Relaxed surfaces of LaTa2N4 (Cmcm)

Miller indices refer to the conventional cell with roughly a = 3.2 Å, b = 10.4 Å, c = 10.6 Å. A slab's termination, or an adsorbate's site, needn't be the most stable one. Unless it was free, the lattice is the bulk crystal's, which may come from another functional.

A (130) slab with H added as an adsorbate (1 H, 8 La, 32 N and 16 Ta atoms), relaxed in r2SCAN with the first 28 atoms held:
57
Lattice="7.0418 0 0 0 10.5605 0 0 0 24.2952" pbc="T T F"
La 6.779 7.92 6.514
N 2.134 7.92 6.676
N 4.686 6.271 6.953
N 4.686 9.57 6.953
N 0.54 5.359 7.364
Ta 2.534 6.045 7.379
Ta 2.534 9.795 7.379
N 0.54 10.482 7.364
La 1.449 2.64 7.742
Ta 5.5 0.573 7.795
N 5.982 2.64 7.771
Ta 5.5 4.707 7.795
N 3.322 1.082 7.97
N 3.322 4.198 7.97
La 4.565 7.92 8.921
N 7.003 7.92 8.973
N 2.528 6.465 9.291
N 2.528 9.376 9.291
Ta 0.406 5.983 9.428
Ta 0.406 9.857 9.428
N 5.392 0 9.758
N 5.392 5.28 9.758
Ta 3.201 0.787 9.987
Ta 3.201 4.493 9.987
N 1.235 1.136 10.113
N 1.235 4.145 10.113
N 3.81 2.64 10.441
La 6.335 2.64 10.453
La 2.282 7.905 11.338
N 4.827 7.921 11.351
N 0.35 6.417 11.674
N 0.351 9.408 11.667
Ta 5.434 6.076 11.791
Ta 5.443 9.799 11.779
N 3.24 5.271 12.04
N 3.189 10.514 12.094
Ta 1.078 0.7 12.449
Ta 1.186 4.566 12.363
N 6.104 4.084 12.506
N 6.133 1.136 12.557
N 1.62 2.646 12.818
La 4.068 2.633 12.86
N 5.314 6.358 13.839
N 5.273 9.443 13.817
Ta 3.127 5.817 14.005
N 2.652 7.915 14.024
Ta 3.288 9.847 13.97
La 0.118 7.97 14.102
N 1.234 0.119 14.297
Ta 6.105 4.537 14.398
N 1.055 5.198 14.427
Ta 5.922 0.788 14.692
N 3.941 4.255 14.819
N 3.984 0.991 14.892
N 6.487 2.633 15.15
La 1.841 2.604 15.275
H 6.398 10.343 16.157

A (130) slab with H added as an adsorbate (1 H, 8 La, 32 N and 16 Ta atoms), relaxed in r2SCAN with the first 28 atoms held:
57
Lattice="7.0418 0 0 0 10.5605 0 0 0 24.2952" pbc="T T F"
La 6.779 7.92 6.514
N 2.134 7.92 6.676
N 4.686 6.271 6.953
N 4.686 9.57 6.953
N 0.54 5.359 7.364
Ta 2.534 6.045 7.379
Ta 2.534 9.795 7.379
N 0.54 10.482 7.364
La 1.449 2.64 7.742
Ta 5.5 0.573 7.795
N 5.982 2.64 7.771
Ta 5.5 4.707 7.795
N 3.322 1.082 7.97
N 3.322 4.198 7.97
La 4.565 7.92 8.921
N 7.003 7.92 8.973
N 2.528 6.465 9.291
N 2.528 9.376 9.291
Ta 0.406 5.983 9.428
Ta 0.406 9.857 9.428
N 5.392 0 9.758
N 5.392 5.28 9.758
Ta 3.201 0.787 9.987
Ta 3.201 4.493 9.987
N 1.235 1.136 10.113
N 1.235 4.145 10.113
N 3.81 2.64 10.441
La 6.335 2.64 10.453
La 2.284 7.918 11.326
N 4.842 7.911 11.382
N 0.342 6.421 11.67
N 0.335 9.412 11.67
Ta 5.398 6.028 11.759
Ta 5.393 9.797 11.758
N 3.242 0.006 12.027
N 3.248 5.292 12.055
Ta 1.176 0.687 12.357
Ta 1.201 4.597 12.355
N 6.088 1.176 12.505
N 6.113 4.091 12.489
N 1.607 2.634 12.814
La 4.056 2.637 12.879
N 5.24 9.477 13.834
N 5.262 6.313 13.859
La 0.072 7.922 13.938
Ta 3.119 5.927 14.013
N 2.623 7.852 14.002
Ta 3.13 9.999 13.989
N 0.999 0.079 14.44
Ta 6.065 0.731 14.4
Ta 6.177 4.546 14.381
N 1.059 5.19 14.44
N 3.874 1.008 14.842
N 3.949 4.304 15.018
N 6.406 2.635 15.093
La 1.742 2.528 15.239
H 4.123 3.836 15.906

A (130) slab with S added as an adsorbate (8 La, 32 N, 1 S and 16 Ta atoms), relaxed in r2SCAN with the first 28 atoms held:
57
Lattice="7.0418 0 0 0 10.5605 0 0 0 24.2952" pbc="T T F"
La 6.779 7.92 6.514
N 2.134 7.92 6.676
N 4.686 6.271 6.953
N 4.686 9.57 6.953
N 0.54 5.359 7.364
Ta 2.534 6.045 7.379
Ta 2.534 9.795 7.379
N 0.54 10.482 7.364
La 1.449 2.64 7.742
Ta 5.5 0.573 7.795
N 5.982 2.64 7.771
Ta 5.5 4.707 7.795
N 3.322 1.082 7.97
N 3.322 4.198 7.97
La 4.565 7.92 8.921
N 7.003 7.92 8.973
N 2.528 6.465 9.291
N 2.528 9.376 9.291
Ta 0.406 5.983 9.428
Ta 0.406 9.857 9.428
N 5.392 0 9.758
N 5.392 5.28 9.758
Ta 3.201 0.787 9.987
Ta 3.201 4.493 9.987
N 1.235 1.136 10.113
N 1.235 4.145 10.113
N 3.81 2.64 10.441
La 6.335 2.64 10.453
N 4.806 7.924 11.337
La 2.259 7.898 11.368
N 0.358 6.385 11.649
N 0.365 9.418 11.632
Ta 5.458 6.107 11.843
Ta 5.483 9.769 11.771
N 3.238 5.27 12.051
N 3.198 10.508 12.077
Ta 1.04 0.729 12.44
Ta 1.186 4.564 12.367
N 6.132 1.117 12.534
N 6.102 4.091 12.498
N 1.631 2.642 12.819
La 4.089 2.618 12.898
N 5.33 6.376 13.843
N 5.279 9.46 13.787
Ta 3.116 5.806 14.017
N 2.634 7.918 14.034
Ta 3.267 9.844 13.959
N 1.32 0.089 14.223
Ta 6.121 4.518 14.408
N 1.058 5.181 14.444
La 0.112 8.035 14.423
Ta 5.872 0.695 14.821
N 3.949 4.256 14.815
N 3.95 0.96 14.93
N 6.463 2.615 15.06
La 1.796 2.532 15.31
S 6.599 10.012 16.641

A (130) slab (8 La, 32 N and 16 Ta atoms), relaxed in r2SCAN with the first 28 atoms held:
56
Lattice="7.0418 0 0 0 10.5605 0 0 0 24.2952" pbc="T T F"
La 6.779 7.92 6.514
N 2.134 7.92 6.676
N 4.686 6.271 6.953
N 4.686 9.57 6.953
N 0.54 5.359 7.364
Ta 2.534 6.045 7.379
Ta 2.534 9.795 7.379
N 0.54 10.482 7.364
La 1.449 2.64 7.742
Ta 5.5 0.573 7.795
N 5.982 2.64 7.771
Ta 5.5 4.707 7.795
N 3.322 1.082 7.97
N 3.322 4.198 7.97
La 4.565 7.92 8.921
N 7.003 7.92 8.973
N 2.528 6.465 9.291
N 2.528 9.376 9.291
Ta 0.406 5.983 9.428
Ta 0.406 9.857 9.428
N 5.392 0 9.758
N 5.392 5.28 9.758
Ta 3.201 0.787 9.987
Ta 3.201 4.493 9.987
N 1.235 1.136 10.113
N 1.235 4.145 10.113
N 3.81 2.64 10.441
La 6.335 2.64 10.453
La 2.294 7.921 11.341
N 4.819 7.92 11.356
N 0.351 6.417 11.683
N 0.35 9.424 11.684
Ta 5.429 6.069 11.806
Ta 5.429 9.772 11.81
N 3.234 0.001 12.037
N 3.235 5.281 12.036
Ta 1.179 0.704 12.366
Ta 1.179 4.577 12.367
N 6.101 1.186 12.504
N 6.101 4.097 12.504
N 1.624 2.641 12.823
La 4.063 2.64 12.874
N 5.306 6.363 13.825
N 5.311 9.478 13.826
Ta 3.131 5.854 13.999
N 2.646 7.922 14.025
Ta 3.126 9.99 14
La 0.14 7.92 14.051
N 1.051 0.081 14.43
Ta 6.095 0.765 14.417
Ta 6.094 4.517 14.416
N 1.047 5.203 14.43
N 3.946 0.991 14.84
N 3.946 4.29 14.841
N 6.497 2.64 15.119
La 1.848 2.639 15.281
